Relaxed point defects in SmBN2 (R-3c)

Each is one defect in a periodic cell, named by the atoms that it adds and removes. Nearby atoms may have rearranged, and its site needn't be the most stable one. Unless it was free, the lattice is the bulk crystal's, which may come from another functional.

N in place of one Sm atom (B24N49Sm23, charge -6), loosely relaxed in r2SCAN:
96
Lattice="5.9983 -3.4631 -9.0838 0 6.9263 -9.0838 5.9983 3.4631 9.0838" pbc="T T T"
N 5.299 2.143 -13.08
B 6.756 2.207 -13.057
N 5.237 4.708 -13.061
B 4.556 3.416 -13.005
N 7.479 3.46 -13.026
B 6.7 4.707 -13.045
Sm 3.091 5.634 -12.115
Sm 5.505 -0.065 -11.959
Sm 9.194 4.723 -11.813
N 4.428 5.831 -9.928
N 6.72 4.678 -9.788
N 4.584 0.865 -9.705
N 6.751 2.11 -9.697
B 7.435 3.407 -9.675
B 5.237 4.64 -9.749
B 5.294 2.134 -9.647
N 8.895 3.395 -9.569
N 4.524 3.361 -9.529
Sm 2.742 4.744 -8.558
Sm 6.617 -0.082 -8.521
Sm 8.577 5.647 -8.406
N 10.446 6.944 -7.495
B 5.205 -2.203 -7.372
N 4.556 -0.896 -7.441
Sm 3.335 1.272 -7.421
N 10.511 4.398 -7.367
N 0.679 5.65 -7.377
B 11.208 5.696 -7.425
N 2.84 6.893 -7.385
N 6.688 -2.181 -7.286
Sm 9.336 2.123 -7.334
B 1.384 6.929 -7.346
N 7.466 0.917 -6.32
N 5.285 2.187 -6.265
B 6.746 2.202 -6.298
N 3.131 3.491 -6.265
N 7.504 3.457 -6.341
B 4.611 3.495 -6.166
B 6.754 4.74 -6.22
N 7.582 5.944 -6.223
N 5.329 4.75 -5.986
Sm 5.457 -0.091 -5.177
N 2.873 0.077 -5.223
Sm 3.342 5.789 -5.218
N 10.544 2.583 -5.112
Sm 9.292 4.727 -5.099
N 4.382 7.927 -4.665
Sm 6.417 6.892 -4.098
N 7.417 -0.944 -3.969
Sm 8.724 1.178 -3.971
Sm 2.785 2.262 -4.04
N 1.503 4.409 -3.972
N 9.108 6.793 -3.77
N 4.525 0.922 -3.007
B 5.266 2.189 -2.967
N 6.722 2.15 -3.02
N 4.527 3.456 -2.952
B 7.444 3.416 -2.895
N 8.917 3.414 -2.846
B 5.292 4.681 -2.826
N 6.752 4.707 -2.824
N 4.566 5.941 -2.695
N 9.12 0.042 -1.807
Sm 6.439 0.034 -1.67
B 10.573 -0.02 -1.694
B 0.782 1.192 -1.664
N 11.318 1.249 -1.707
N 1.523 2.458 -1.717
Sm 2.756 4.662 -1.719
Sm 8.696 5.637 -1.71
N 1.493 -0.077 -1.557
N 7.419 7.807 -1.616
N 5.235 9.083 -1.556
B 6.698 9.085 -1.602
Sm 9.354 2.156 -0.557
Sm 5.44 6.899 -0.557
Sm 3.379 1.099 -0.488
N 5.357 2.274 -0.261
N 7.482 0.949 0.252
B 6.693 2.193 0.263
B 4.636 3.408 0.3
N 3.167 3.385 0.523
N 7.517 3.436 0.536
N 5.301 4.698 0.572
B 6.755 4.687 0.591
N 7.456 5.977 0.65
Sm 7.874 1.478 2.545
N 5.657 1.783 2.462
Sm 3.006 2.145 2.793
Sm 6.564 6.968 2.839
B 5.371 2.18 3.853
N 4.537 3.538 3.985
B 5.27 4.757 4.025
N 6.726 4.834 4.116
B 7.437 3.539 4.207
N 6.835 2.295 4.642

N in place of one Sm atom (B24N49Sm23, charge -3, atomic moments summing to 0.8 μB), loosely relaxed in r2SCAN:
96
Lattice="5.9983 -3.4631 -9.0838 0 6.9263 -9.0838 5.9983 3.4631 9.0838" pbc="T T T"
B 4.558 3.454 -13.061
N 5.247 4.732 -13.124
N 5.274 2.172 -12.991
B 6.744 2.217 -13.018
N 7.478 3.468 -13.002
B 6.706 4.718 -13.046
Sm 3.178 5.671 -12.09
Sm 5.504 -0.049 -11.959
Sm 9.218 4.723 -11.853
N 4.467 5.774 -10.104
B 5.268 4.619 -9.814
N 6.751 4.669 -9.804
N 4.597 0.865 -9.697
B 7.461 3.405 -9.669
B 5.324 2.124 -9.618
N 6.783 2.104 -9.62
N 8.927 3.415 -9.614
N 4.554 3.349 -9.536
Sm 2.756 4.652 -8.666
Sm 6.587 -0.126 -8.587
Sm 8.598 5.639 -8.443
N 3.685 6.473 -7.579
N 4.432 -0.913 -7.438
Sm 3.366 1.317 -7.436
Sm 9.302 2.2 -7.422
N 10.581 4.41 -7.392
B 11.252 5.707 -7.355
N 2.69 7.336 -7.367
B 5.134 -2.171 -7.274
N 0.743 5.741 -7.296
N 10.439 6.928 -7.343
B 1.255 7.074 -7.185
N 6.559 -2.066 -7.052
B 6.765 2.235 -6.262
N 7.524 3.484 -6.338
N 7.496 0.965 -6.248
N 5.309 2.205 -6.218
N 3.154 3.491 -6.216
B 6.766 4.748 -6.176
N 7.568 5.968 -6.236
B 4.636 3.506 -6.071
N 5.372 4.741 -5.791
Sm 3.304 5.793 -5.271
N 2.901 0.05 -5.194
Sm 5.473 -0.048 -5.164
Sm 9.349 4.736 -5.165
N 10.572 2.582 -5.105
N 4.441 7.992 -4.868
Sm 6.454 6.79 -4.207
N 7.433 -0.923 -3.952
Sm 2.802 2.241 -4.013
N 1.485 4.411 -3.978
N 9.088 6.874 -3.952
Sm 8.72 1.271 -3.939
N 4.579 0.935 -2.951
B 5.299 2.202 -2.865
N 6.763 2.186 -2.854
N 8.925 3.474 -2.87
N 4.541 3.443 -2.796
B 7.452 3.472 -2.825
B 5.281 4.699 -2.791
N 6.743 4.753 -2.754
N 4.543 5.963 -2.79
N 9.115 0.032 -1.752
Sm 8.785 5.683 -1.825
B 10.576 -0.011 -1.657
B 0.785 1.208 -1.655
N 1.519 2.477 -1.693
Sm 2.745 4.678 -1.733
N 7.444 7.821 -1.722
B 6.721 9.098 -1.664
N 1.51 -0.058 -1.628
Sm 6.498 0.01 -1.631
N 11.315 1.267 -1.638
N 5.256 9.091 -1.61
Sm 9.291 2.221 -0.609
Sm 5.478 6.861 -0.645
Sm 3.458 1.118 -0.49
N 5.336 2.196 0.304
N 7.556 0.959 0.466
B 6.76 2.183 0.507
B 4.615 3.447 0.488
N 3.136 3.46 0.565
N 5.314 4.741 0.619
B 6.77 4.703 0.624
N 7.49 5.991 0.591
N 7.525 3.449 0.667
Sm 8.495 1.326 2.666
Sm 6.603 6.948 2.802
Sm 2.762 2.37 2.908
N 4.548 3.544 3.968
B 7.44 3.512 4.014
B 5.301 4.78 3.988
N 6.754 4.812 4.035
N 6.737 2.23 4.137
B 5.255 2.264 4.108

N in place of one B atom (B23N49Sm24, charge +2), loosely relaxed in r2SCAN:
96
Lattice="5.9983 -3.4631 -9.0838 0 6.9263 -9.0838 5.9983 3.4631 9.0838" pbc="T T T"
N 5.261 2.184 -13.077
B 6.725 2.218 -13.094
B 4.556 3.469 -13.064
N 7.486 3.474 -13.148
B 6.722 4.722 -13.092
N 5.258 4.757 -13.065
Sm 5.464 0.005 -11.923
Sm 9.263 4.721 -11.922
Sm 3.264 5.665 -11.932
N 6.731 2.176 -9.66
B 7.44 3.458 -9.66
N 8.911 3.462 -9.661
N 6.74 4.746 -9.662
N 4.535 0.938 -9.65
B 5.268 2.213 -9.649
N 4.511 3.467 -9.626
B 5.279 4.718 -9.622
N 4.541 5.999 -9.58
Sm 2.736 4.669 -8.555
Sm 6.561 0.04 -8.538
Sm 8.717 5.656 -8.524
N 6.731 -2.29 -7.406
B 5.235 -2.241 -7.382
N 4.623 -0.943 -7.357
Sm 3.285 1.256 -7.395
Sm 9.281 2.208 -7.379
N 10.625 4.404 -7.404
B 11.235 5.703 -7.378
N 0.735 5.753 -7.355
N 1.365 6.927 -7.382
N 2.69 6.924 -7.383
Sm 5.51 6.93 -7.378
N 10.483 6.925 -7.378
N 7.46 0.934 -6.256
N 5.262 2.185 -6.254
B 6.726 2.214 -6.261
N 3.081 3.465 -6.254
B 4.555 3.466 -6.266
N 7.485 3.469 -6.271
B 6.725 4.717 -6.263
N 5.256 4.752 -6.275
N 7.467 5.991 -6.255
N 4.535 7.849 -5.177
N 2.913 0.005 -5.111
Sm 5.458 0.044 -5.072
N 10.536 2.52 -5.111
Sm 9.265 4.712 -5.098
Sm 3.323 5.631 -5.039
N 7.465 -0.932 -3.986
Sm 8.728 1.255 -3.961
Sm 2.725 2.219 -3.984
N 1.464 4.404 -3.984
Sm 6.556 6.928 -3.979
N 9.08 6.926 -3.973
N 4.538 5.985 -2.852
N 4.538 0.934 -2.829
B 5.279 2.21 -2.838
N 6.739 2.173 -2.85
N 4.517 3.458 -2.827
B 7.44 3.461 -2.845
N 8.912 3.463 -2.845
B 5.279 4.71 -2.838
N 6.739 4.748 -2.839
Sm 6.558 -0.014 -1.708
N 9.081 -0.006 -1.702
B 10.555 -0.006 -1.693
B 0.729 1.245 -1.668
N 11.262 1.279 -1.677
N 1.464 2.523 -1.697
Sm 2.724 4.711 -1.694
Sm 8.727 5.663 -1.719
N 7.462 7.857 -1.696
N 5.257 9.095 -1.698
B 6.721 9.13 -1.673
N 1.489 -0.011 -1.623
Sm 3.328 1.291 -0.652
Sm 9.266 2.212 -0.586
Sm 5.445 6.889 -0.609
N 7.464 0.938 0.572
N 5.254 2.178 0.607
B 6.724 2.212 0.581
N 3.082 3.454 0.582
B 4.556 3.463 0.596
N 7.486 3.462 0.573
N 5.264 4.745 0.583
B 6.728 4.715 0.578
N 7.46 5.997 0.571
Sm 8.714 1.265 2.852
Sm 2.733 2.256 2.876
Sm 6.564 6.88 2.857
B 5.276 2.202 3.947
N 6.737 2.176 3.974
N 4.512 3.453 3.962
B 7.441 3.464 3.973
B 5.269 4.708 3.973
N 6.732 4.746 3.977

N in place of one B atom (B23N49Sm24, charge +1, atomic moments summing to 0.7 μB), loosely relaxed in r2SCAN:
96
Lattice="5.9983 -3.4631 -9.0838 0 6.9263 -9.0838 5.9983 3.4631 9.0838" pbc="T T T"
N 5.259 2.181 -13.065
B 6.723 2.216 -13.081
B 4.555 3.465 -13.062
N 7.485 3.469 -13.113
B 6.72 4.716 -13.079
N 5.256 4.751 -13.059
Sm 5.463 0.001 -11.923
Sm 9.267 4.714 -11.914
Sm 3.268 5.67 -11.933
N 6.74 2.168 -9.659
B 7.444 3.455 -9.66
N 8.914 3.454 -9.658
N 6.743 4.74 -9.663
N 4.543 0.935 -9.649
B 5.277 2.21 -9.65
N 4.516 3.461 -9.64
B 5.281 4.712 -9.641
N 4.546 5.99 -9.618
Sm 6.572 0.012 -8.533
Sm 2.738 4.694 -8.541
Sm 8.715 5.662 -8.514
B 5.257 -2.237 -7.369
N 6.73 -2.246 -7.374
N 4.602 -0.941 -7.357
Sm 3.284 1.254 -7.388
Sm 9.28 2.208 -7.379
N 10.601 4.402 -7.405
N 0.735 5.707 -7.395
B 11.257 5.697 -7.388
N 1.373 6.927 -7.38
N 2.756 6.927 -7.388
Sm 5.469 6.928 -7.377
N 10.489 6.923 -7.371
N 7.457 0.94 -6.253
B 6.721 2.216 -6.258
B 4.555 3.464 -6.261
N 7.485 3.469 -6.27
B 6.717 4.714 -6.264
N 5.249 4.753 -6.273
N 7.451 5.99 -6.254
N 5.257 2.181 -6.247
N 3.083 3.461 -6.249
N 2.915 0.009 -5.113
Sm 5.452 0.016 -5.098
N 10.542 2.524 -5.111
Sm 9.27 4.716 -5.104
Sm 3.305 5.649 -5.063
N 4.539 7.862 -5.142
N 7.461 -0.938 -3.979
Sm 8.724 1.256 -3.966
Sm 2.721 2.217 -3.983
N 1.461 4.403 -3.982
Sm 6.549 6.934 -3.97
N 9.08 6.927 -3.975
N 4.539 0.939 -2.831
B 5.282 2.211 -2.835
N 6.744 2.176 -2.841
N 4.519 3.459 -2.832
B 7.445 3.462 -2.844
N 8.917 3.463 -2.845
B 5.28 4.711 -2.841
N 6.742 4.747 -2.848
N 4.538 5.984 -2.847
N 1.488 -0.005 -1.666
Sm 6.553 -0.011 -1.712
N 9.083 -0.005 -1.697
B 10.556 -0.004 -1.696
B 0.726 1.247 -1.686
N 11.258 1.282 -1.689
N 1.462 2.523 -1.701
Sm 2.73 4.707 -1.697
Sm 8.722 5.666 -1.713
N 7.461 7.862 -1.702
N 5.258 9.099 -1.702
B 6.722 9.135 -1.688
Sm 3.306 1.284 -0.616
Sm 9.262 2.209 -0.576
Sm 5.445 6.914 -0.582
N 7.448 0.935 0.572
N 5.251 2.174 0.601
B 6.719 2.213 0.579
N 3.084 3.461 0.577
B 4.556 3.461 0.588
N 7.485 3.46 0.573
N 5.258 4.747 0.575
B 6.722 4.711 0.573
N 7.459 5.988 0.569
Sm 8.716 1.257 2.836
Sm 6.57 6.91 2.848
Sm 2.727 2.235 2.861
B 5.28 2.211 3.966
N 6.742 2.182 3.976
N 4.514 3.459 3.974
B 7.443 3.469 3.974
B 5.275 4.712 3.974
N 6.738 4.753 3.974

Sm in place of one N atom (B24N47Sm25, charge +2), loosely relaxed in r2SCAN:
96
Lattice="5.9983 -3.4631 -9.0838 0 6.9263 -9.0838 5.9983 3.4631 9.0838" pbc="T T T"
N 5.24 2.169 -13.103
B 6.705 2.21 -13.083
B 4.541 3.457 -13.102
N 7.449 3.469 -13.081
N 5.235 4.747 -13.122
B 6.697 4.723 -13.079
Sm 5.46 0.05 -11.908
Sm 9.17 4.644 -11.853
Sm 3.36 5.642 -11.87
B 5.262 2.209 -9.651
N 6.725 2.167 -9.707
B 7.444 3.436 -9.661
N 6.749 4.726 -9.66
N 4.544 0.927 -9.617
N 8.916 3.441 -9.607
N 4.506 3.466 -9.616
B 5.277 4.711 -9.616
N 4.549 5.985 -9.589
Sm 11.576 6.668 -9.039
Sm 2.74 4.701 -8.456
Sm 6.592 0.119 -8.446
Sm 8.512 5.58 -8.327
B 5.215 -1.925 -7.52
N 6.671 -2.176 -7.444
N 10.538 4.448 -7.367
Sm 3.254 1.272 -7.335
Sm 9.314 2.182 -7.335
N 2.865 6.949 -7.35
Sm 5.421 7.017 -7.3
N 4.515 -0.772 -7.181
B 1.426 6.969 -7.186
N 0.7 5.709 -6.995
B 11.225 5.602 -6.921
B 6.72 2.254 -6.263
N 7.47 3.519 -6.347
N 5.223 4.78 -6.251
N 7.463 0.982 -6.213
N 5.261 2.213 -6.235
N 3.073 3.471 -6.234
B 4.545 3.485 -6.242
B 6.681 4.747 -6.248
N 7.42 6.02 -6.188
N 10.525 2.536 -5.126
Sm 3.243 5.669 -5.091
N 4.501 7.879 -5.123
N 2.888 -0.01 -5.022
Sm 5.445 0.086 -5.012
Sm 9.178 4.69 -4.985
Sm 2.739 2.202 -3.972
N 1.45 4.404 -3.965
N 9.073 6.927 -3.958
N 7.447 -0.932 -3.934
Sm 8.74 1.259 -3.942
Sm 6.502 6.967 -3.948
B 5.265 4.692 -2.852
N 6.731 4.742 -2.853
N 4.538 0.927 -2.773
B 5.275 2.199 -2.803
N 6.739 2.165 -2.829
N 4.513 3.442 -2.827
B 7.432 3.455 -2.824
N 8.905 3.462 -2.825
N 4.509 5.955 -2.838
N 5.319 9.043 -2.16
B 10.568 -0.053 -2.133
N 11.271 1.221 -2.053
B 0.751 1.239 -1.909
B 6.768 9.055 -1.94
N 7.483 7.817 -1.76
N 1.466 -0.045 -1.699
N 1.461 2.49 -1.737
Sm 2.731 4.678 -1.693
Sm 8.702 5.667 -1.675
N 9.193 -0.077 -1.619
Sm 6.554 0.034 -1.625
Sm 5.434 6.819 -0.641
Sm 3.261 1.246 -0.534
Sm 9.314 2.222 -0.538
N 5.276 2.175 0.52
B 4.56 3.453 0.547
N 5.26 4.737 0.537
N 7.487 0.937 0.594
B 6.743 2.217 0.562
N 3.083 3.456 0.581
N 7.496 3.474 0.557
B 6.726 4.712 0.553
N 7.439 6.009 0.556
Sm 8.755 1.269 2.946
Sm 2.701 2.236 2.897
Sm 6.569 6.862 2.855
B 5.249 2.218 3.934
N 6.713 2.172 3.902
N 4.499 3.48 3.915
B 7.422 3.457 3.985
B 5.263 4.721 3.95
N 6.729 4.743 3.974

Sm in place of one N atom (B24N47Sm25, charge +4), loosely relaxed in r2SCAN:
96
Lattice="5.9983 -3.4631 -9.0838 0 6.9263 -9.0838 5.9983 3.4631 9.0838" pbc="T T T"
N 5.315 2.272 -13.782
B 4.527 3.521 -13.332
B 6.725 2.222 -13.208
B 6.708 4.723 -13.062
N 5.247 4.754 -13.117
N 7.439 3.451 -12.974
Sm 5.462 -0.119 -12.033
Sm 9.211 4.699 -11.923
Sm 3.312 5.642 -11.941
N 4.577 0.914 -9.706
B 5.298 2.198 -9.676
N 6.763 2.172 -9.661
B 7.479 3.438 -9.656
N 6.759 4.715 -9.676
N 4.525 3.447 -9.63
N 8.961 3.448 -9.607
B 5.292 4.699 -9.64
N 4.56 5.973 -9.627
Sm 11.581 6.376 -8.697
Sm 6.598 0.042 -8.557
Sm 2.773 4.721 -8.526
Sm 8.457 5.619 -8.378
N 6.681 -2.186 -7.36
Sm 3.36 1.293 -7.446
Sm 9.227 2.215 -7.413
N 2.912 6.998 -7.38
Sm 5.383 7.004 -7.364
B 5.247 -1.975 -7.336
N 4.555 -0.78 -7.283
N 10.509 4.895 -7.09
B 1.507 6.985 -7.111
N 0.84 5.726 -6.763
N 7.421 3.542 -6.408
N 7.444 0.999 -6.261
B 6.689 2.266 -6.291
N 3.031 3.445 -6.26
N 5.17 4.788 -6.279
B 6.624 4.764 -6.3
N 5.233 2.228 -6.191
B 4.507 3.488 -6.239
B 11.459 5.571 -6.208
N 7.365 6.04 -6.236
N 10.479 2.52 -5.166
Sm 3.198 5.69 -5.171
N 2.876 0.022 -5.088
Sm 5.456 0.075 -5.067
N 4.502 7.874 -5.121
Sm 9.076 4.646 -5.034
N 9.097 6.904 -4.07
N 7.446 -0.935 -3.966
Sm 8.672 1.237 -3.996
Sm 2.759 2.219 -4.032
N 1.376 4.405 -3.97
Sm 6.51 6.916 -4.047
B 5.247 4.663 -2.881
N 4.502 5.933 -2.913
N 4.539 0.906 -2.827
B 5.268 2.184 -2.811
N 6.733 2.161 -2.814
N 4.498 3.42 -2.803
B 7.427 3.445 -2.804
N 8.906 3.444 -2.829
N 6.718 4.738 -2.824
B 10.548 -0.04 -1.908
N 5.292 9.05 -1.925
Sm 2.644 4.71 -1.811
N 7.48 7.798 -1.788
B 6.76 9.049 -1.826
Sm 6.549 -0.014 -1.695
N 9.122 -0.048 -1.659
B 0.763 1.205 -1.708
N 11.288 1.216 -1.738
N 1.47 2.476 -1.732
Sm 8.724 5.669 -1.703
N 1.475 -0.085 -1.526
Sm 5.459 6.661 -0.847
Sm 3.335 1.302 -0.625
Sm 9.264 2.215 -0.607
N 7.497 5.989 0.485
N 7.457 0.936 0.565
N 5.272 2.225 0.563
B 6.733 2.224 0.572
N 3.106 3.506 0.57
B 4.577 3.507 0.612
N 7.523 3.454 0.599
B 6.775 4.706 0.592
N 5.318 4.795 0.711
Sm 6.567 6.69 2.682
Sm 8.63 1.366 2.811
Sm 2.758 2.303 2.825
B 5.243 2.213 4.006
N 6.712 2.197 3.989
N 4.481 3.456 4.034
B 7.406 3.487 4.036
B 5.217 4.711 4.01
N 6.678 4.767 4.101

Sm in place of one N atom (B24N47Sm25, charge +6), loosely relaxed in r2SCAN:
96
Lattice="5.9983 -3.4631 -9.0838 0 6.9263 -9.0838 5.9983 3.4631 9.0838" pbc="T T T"
N 5.34 4.759 -14.098
N 5.35 2.221 -13.866
B 4.579 3.517 -13.623
B 6.752 4.744 -13.383
B 6.747 2.221 -13.263
N 7.405 3.488 -13.085
Sm 5.455 -0.039 -11.975
Sm 3.244 5.678 -11.922
Sm 9.111 4.692 -11.847
N 6.731 4.666 -9.82
N 6.714 2.107 -9.674
B 5.254 2.158 -9.65
N 4.498 3.414 -9.666
B 7.424 3.383 -9.693
B 5.264 4.66 -9.732
N 4.533 5.94 -9.704
N 4.52 0.875 -9.614
N 8.909 3.407 -9.577
Sm 11.504 6.86 -8.637
Sm 6.546 0.009 -8.465
Sm 2.797 4.708 -8.502
Sm 8.369 5.525 -8.353
N 4.553 -1.447 -7.485
Sm 3.279 1.237 -7.388
Sm 9.243 2.164 -7.393
N 2.999 6.933 -7.355
Sm 5.378 6.988 -7.304
N 6.833 -2.205 -7.13
N 10.403 5.269 -7.149
B 1.616 6.93 -7.038
N 0.853 5.682 -6.904
B 5.529 -1.939 -6.535
N 7.46 3.574 -6.48
N 5.289 2.186 -6.398
B 6.742 2.277 -6.396
N 7.483 1.011 -6.264
B 4.524 3.437 -6.306
N 5.175 4.741 -6.282
B 6.623 4.759 -6.274
B 11.496 5.599 -6.297
N 3.055 3.39 -6.24
N 7.342 6.041 -6.142
N 10.502 2.542 -5.196
N 2.93 0.052 -5.13
Sm 3.274 5.639 -5.084
N 4.539 7.889 -5.056
Sm 9.089 4.655 -5.015
Sm 5.481 0.337 -4.885
N 9.254 6.981 -4.051
N 7.365 -0.921 -3.986
Sm 8.723 1.243 -3.967
Sm 2.694 2.254 -3.97
N 1.406 4.427 -3.953
Sm 6.496 6.935 -3.982
N 6.697 2.152 -2.915
B 7.412 3.444 -2.865
B 5.252 4.69 -2.858
N 6.723 4.736 -2.865
N 4.498 0.939 -2.772
B 5.239 2.22 -2.802
N 8.891 3.445 -2.835
N 4.486 3.455 -2.813
N 4.511 5.966 -2.839
B 10.506 -0.033 -1.89
N 11.249 1.236 -1.814
N 7.456 7.818 -1.753
N 9.077 -0.011 -1.679
B 0.728 1.225 -1.745
N 1.439 2.486 -1.705
Sm 2.675 4.676 -1.71
Sm 8.694 5.651 -1.653
N 5.237 9.063 -1.746
B 6.709 9.061 -1.743
Sm 6.545 0.038 -1.622
N 1.439 -0.063 -1.533
Sm 5.405 6.749 -0.762
Sm 3.306 1.263 -0.569
Sm 9.207 2.243 -0.617
N 7.48 5.962 0.534
N 7.438 0.895 0.594
N 5.253 2.187 0.585
B 6.712 2.19 0.598
N 7.492 3.428 0.602
N 3.084 3.47 0.577
B 4.559 3.475 0.597
B 6.739 4.684 0.589
N 5.284 4.764 0.659
Sm 6.609 6.701 2.724
Sm 2.857 2.299 2.816
Sm 8.595 1.309 2.862
B 7.449 3.505 4.033
B 5.248 4.731 4.009
B 5.286 2.23 4.084
N 6.761 2.215 4.083
N 4.522 3.473 4.085
N 6.715 4.774 4.061

Sm in place of one N atom (B24N47Sm25, charge -2), loosely relaxed in r2SCAN:
96
Lattice="5.9983 -3.4631 -9.0838 0 6.9263 -9.0838 5.9983 3.4631 9.0838" pbc="T T T"
N 5.239 2.154 -13.055
B 4.536 3.433 -13.078
N 5.235 4.714 -13.11
B 6.698 4.684 -13.079
B 6.697 2.182 -13.038
N 7.448 3.428 -13.012
Sm 5.39 0.077 -11.854
Sm 9.179 4.668 -11.907
Sm 3.363 5.628 -11.855
N 4.53 0.962 -9.577
B 5.257 2.238 -9.614
N 6.724 2.201 -9.638
N 4.497 3.494 -9.636
B 7.437 3.486 -9.63
N 8.906 3.481 -9.62
B 5.274 4.736 -9.609
N 6.74 4.767 -9.646
N 4.536 6.007 -9.567
Sm 6.577 0.055 -8.447
Sm 2.69 4.752 -8.419
Sm 8.799 5.697 -8.449
B 5.222 -1.937 -7.506
B 11.268 5.402 -7.484
Sm 3.216 1.272 -7.303
Sm 9.29 2.175 -7.327
Sm 5.462 6.976 -7.322
N 2.905 6.924 -7.2
N 6.663 -2.162 -7.13
N 4.483 -0.775 -7.143
N 10.481 4.261 -7.135
N 0.707 5.636 -7.09
B 1.425 6.933 -7.117
N 7.475 3.473 -6.259
N 7.458 0.958 -6.191
N 5.257 2.191 -6.201
B 6.718 2.224 -6.213
N 3.092 3.464 -6.193
B 4.558 3.471 -6.201
B 6.723 4.727 -6.246
N 5.256 4.763 -6.227
N 7.461 5.995 -6.224
Sm 5.456 0.009 -5.063
Sm 9.24 4.683 -5.06
Sm 3.249 5.651 -5.084
N 4.525 7.863 -5.078
N 2.891 -0.035 -5.039
N 10.559 2.491 -4.997
N 7.441 -0.982 -3.99
Sm 6.513 6.91 -3.971
Sm 8.747 1.255 -3.912
Sm 2.682 2.141 -3.913
N 1.431 4.371 -3.924
N 9.07 6.911 -3.95
N 4.556 0.916 -2.798
B 5.271 2.197 -2.814
N 6.73 2.179 -2.848
N 4.493 3.437 -2.795
B 7.426 3.466 -2.822
N 8.889 3.488 -2.801
B 5.247 4.696 -2.813
N 6.71 4.743 -2.832
N 4.506 5.963 -2.819
N 1.459 0.042 -2.163
N 11.19 1.249 -2.094
B 0.682 1.286 -2.088
N 5.262 9.092 -2.11
B 6.716 9.121 -2.121
B 10.474 -0.023 -2.017
N 9.022 -0.03 -1.805
N 7.435 7.884 -1.801
N 1.396 2.511 -1.688
Sm 2.716 4.706 -1.679
Sm 6.587 0.047 -1.632
Sm 8.663 5.66 -1.636
Sm 3.248 1.214 -0.569
Sm 5.404 7.005 -0.563
Sm 9.399 2.178 -0.468
Sm 0.015 0.014 -0.054
N 5.28 2.18 0.549
B 4.555 3.453 0.538
N 7.481 3.512 0.522
B 6.695 4.748 0.534
N 5.229 4.751 0.511
N 7.506 0.973 0.6
B 6.751 2.243 0.554
N 3.079 3.434 0.573
N 7.409 6.042 0.557
Sm 8.769 1.249 2.932
Sm 2.711 2.215 2.887
Sm 6.526 6.916 2.95
N 6.724 2.142 3.875
B 5.264 2.197 3.942
B 7.435 3.425 3.939
N 4.517 3.456 3.928
N 6.753 4.708 3.881
B 5.285 4.694 3.976

Sm in place of one N atom (B24N47Sm25, charge +5, atomic moments summing to 0.6 μB), loosely relaxed in r2SCAN:
96
Lattice="5.9983 -3.4631 -9.0838 0 6.9263 -9.0838 5.9983 3.4631 9.0838" pbc="T T T"
N 5.341 4.754 -14.059
N 5.343 2.228 -13.819
B 4.573 3.519 -13.602
B 6.756 4.735 -13.378
B 6.743 2.217 -13.238
N 7.408 3.479 -13.058
Sm 5.439 -0.037 -11.953
Sm 9.128 4.706 -11.892
Sm 3.227 5.68 -11.944
N 6.721 4.685 -9.809
N 6.706 2.125 -9.668
N 4.487 3.423 -9.673
B 7.416 3.405 -9.687
B 5.255 4.67 -9.733
N 4.515 5.946 -9.708
N 4.513 0.883 -9.61
B 5.245 2.167 -9.648
N 8.901 3.421 -9.585
Sm 11.545 6.852 -8.568
Sm 2.772 4.709 -8.514
Sm 6.542 0.025 -8.439
Sm 8.455 5.557 -8.385
N 4.565 -1.424 -7.463
Sm 3.272 1.24 -7.383
Sm 9.244 2.184 -7.392
N 3.011 6.934 -7.362
Sm 5.387 6.968 -7.335
N 6.862 -2.18 -7.093
N 10.453 5.173 -7.126
B 1.627 6.938 -7.033
N 0.892 5.675 -6.833
B 5.543 -1.925 -6.508
N 7.467 3.563 -6.465
N 5.294 2.182 -6.412
B 6.749 2.273 -6.397
N 7.491 1.01 -6.276
B 4.534 3.437 -6.308
N 5.191 4.74 -6.279
B 6.642 4.756 -6.292
B 11.518 5.584 -6.259
N 3.065 3.391 -6.235
N 7.363 6.038 -6.175
N 10.517 2.537 -5.184
N 2.938 0.045 -5.141
Sm 3.262 5.637 -5.103
N 4.552 7.88 -5.063
Sm 9.101 4.649 -5.031
Sm 5.499 0.326 -4.898
N 9.231 6.98 -4.063
N 7.386 -0.93 -4.026
Sm 8.734 1.238 -3.968
Sm 2.68 2.25 -3.966
Sm 6.505 6.914 -3.999
N 1.402 4.418 -3.943
N 6.683 2.144 -2.949
B 7.407 3.432 -2.875
B 5.245 4.687 -2.855
N 6.715 4.725 -2.864
N 4.488 0.935 -2.78
B 5.228 2.214 -2.813
N 8.884 3.438 -2.833
N 4.476 3.452 -2.804
N 4.51 5.964 -2.843
B 10.477 -0.025 -1.854
N 9.034 0.004 -1.784
N 11.231 1.239 -1.773
N 7.432 7.822 -1.764
B 0.71 1.225 -1.736
N 1.424 2.487 -1.7
Sm 2.66 4.688 -1.716
N 5.208 9.071 -1.701
B 6.684 9.069 -1.743
N 1.431 -0.06 -1.576
Sm 6.542 0.031 -1.633
Sm 8.675 5.638 -1.644
Sm 5.397 6.763 -0.766
Sm 3.295 1.268 -0.581
Sm 9.225 2.197 -0.582
N 7.476 5.967 0.529
N 7.406 0.903 0.559
N 5.232 2.201 0.599
B 6.692 2.199 0.585
N 7.481 3.433 0.595
N 3.074 3.49 0.563
B 4.545 3.491 0.594
B 6.733 4.69 0.586
N 5.279 4.776 0.658
Sm 6.598 6.713 2.719
Sm 8.611 1.289 2.839
Sm 2.881 2.309 2.807
B 7.459 3.495 4.02
B 5.261 4.725 4.01
N 6.727 4.763 4.04
B 5.299 2.221 4.08
N 6.774 2.204 4.078
N 4.539 3.467 4.09
